Relaxed structures: Fm-3m BaSe(100) on Fdd2 PtF4(010)

6 cells of BaSe(100) on 5 of PtF4(010), with [01-1] along [100]; the film is strained by −1.2% and −1.3% in the plane and +0.7% along its normal. The learned potential PET-MAD placed the film on the substrate, for up to three pairs of terminations. DFT then relaxed up to 6 Å on each side of the interface, with the rest of the substrate held and the rest of the film rigid, and the same atoms of each slab alone.

The strained slab of Fm-3m BaSe(100) alone (36 Ba and 36 Se atoms), relaxed in r2SCAN+rVV10:
72
Lattice="7.9224 4.7468 0 -11.0715 9.4936 0 0 0 30.24" pbc="T T F"
Ba -0.7 2.075 6.878
Ba 3.261 4.447 6.876
Se 0.096 5.239 6.856
Ba -3.073 6.029 6.877
Se -6.238 6.821 6.857
Se 4.057 7.612 6.855
Ba 0.89 8.403 6.876
Se -2.276 9.194 6.854
Ba -5.444 9.982 6.877
Se -8.606 10.777 6.856
Ba -1.485 12.358 6.876
Se -4.643 13.15 6.855
Se -0.705 2.076 10.132
Se 3.256 4.448 10.132
Ba 0.09 5.239 10.126
Se -3.075 6.031 10.131
Ba -6.241 6.822 10.125
Ba 4.053 7.613 10.127
Se 0.887 8.404 10.132
Ba -2.277 9.195 10.124
Se -5.446 9.986 10.132
Ba -8.61 10.777 10.125
Se -1.484 12.36 10.13
Ba -4.65 13.15 10.126
Ba -0.707 2.074 13.46
Ba 3.254 4.448 13.46
Se 0.089 5.239 13.46
Ba -3.077 6.03 13.46
Se -6.243 6.821 13.46
Se 4.05 7.612 13.46
Ba 0.884 8.403 13.46
Se -2.282 9.194 13.46
Ba -5.447 9.986 13.46
Se -8.613 10.777 13.46
Ba -1.486 12.359 13.46
Se -4.652 13.15 13.46
Se -0.707 2.074 16.786
Se 3.254 4.448 16.786
Ba 0.089 5.239 16.786
Se -3.077 6.03 16.786
Ba -6.243 6.821 16.786
Ba 4.05 7.612 16.786
Se 0.884 8.403 16.786
Ba -2.282 9.194 16.786
Se -5.447 9.986 16.786
Ba -8.613 10.777 16.786
Se -1.486 12.359 16.786
Ba -4.652 13.15 16.786
Ba -0.703 2.076 20.117
Ba 3.258 4.449 20.117
Se 0.092 5.24 20.113
Ba -3.073 6.031 20.117
Se -6.239 6.823 20.113
Se 4.053 7.614 20.113
Ba 0.888 8.405 20.117
Se -2.278 9.196 20.113
Ba -5.444 9.987 20.117
Se -8.609 10.778 20.113
Ba -1.482 12.36 20.117
Se -4.648 13.152 20.113
Se -0.701 2.074 23.386
Se 3.26 4.447 23.386
Ba 0.093 5.237 23.364
Se -3.071 6.029 23.386
Ba -6.238 6.819 23.364
Ba 4.054 7.61 23.364
Se 0.89 8.403 23.386
Ba -2.277 9.193 23.364
Se -5.441 9.985 23.386
Ba -8.608 10.775 23.364
Se -1.48 12.359 23.386
Ba -4.647 13.149 23.364
